Relaxed crystal structures

LiZr2N2Br2 (R-3m), relaxed in rev-vdW-DF2:
{"group": "R-3m", "cell": {"a": 3.708, "c": 30.559}, "sites": [["Li", "3a", 0, 0, 0], ["Zr", "6c", 0, 0, 0.2047], ["N", "6c", 0, 0, 0.1344], ["Br", "6c", 0, 0, 0.3854]]}

Zr2BBr2 (P-3m1), relaxed in rev-vdW-DF2:
{"group": "P-3m1", "cell": {"a": 3.56, "c": 9.549}, "sites": [["B", "1a", 0, 0, 0], ["Zr", "2d", "1/3", "2/3", 0.133], ["Br", "2d", "2/3", "1/3", 0.331]]}

ZrBrCl2 (Cmcm), relaxed in rev-vdW-DF2:
{"group": "Cmcm", "cell": {"a": 11.028, "b": 6.65, "c": 6.073}, "sites": [["Zr", "4a", 0, 0, 0], ["Br", "4c", 0, 0.3351, 0.25], ["Cl", "8g", 0.1611, 0.8471, 0.25]]}

ZrBrCl2 (Amm2), relaxed in rev-vdW-DF2:
{"group": "Amm2", "cell": {"a": 6.119, "b": 11.039, "c": 6.645}, "sites": [["Zr", "4c", 0.2419, 0, 0], ["Br", "2a", 0, 0, 0.3363], ["Br", "2b", 0.5, 0, 0.668], ["Cl", "4d", 0, 0.1617, 0.8457], ["Cl", "4e", 0.5, 0.1598, 0.148]]}

ZrBrClF (P21/m), relaxed in rev-vdW-DF2:
{"group": "P2_1/m", "cell": {"a": 6.85, "b": 5.877, "c": 6.777, "beta": 132.42}, "sites": [["Zr", "2a", 0, 0, 0], ["Br", "2e", 0.3654, 0.25, 0.056], ["Cl", "2e", 0.0624, 0.25, 0.3472], ["F", "2e", 0.7197, 0.25, 0.7197]]}
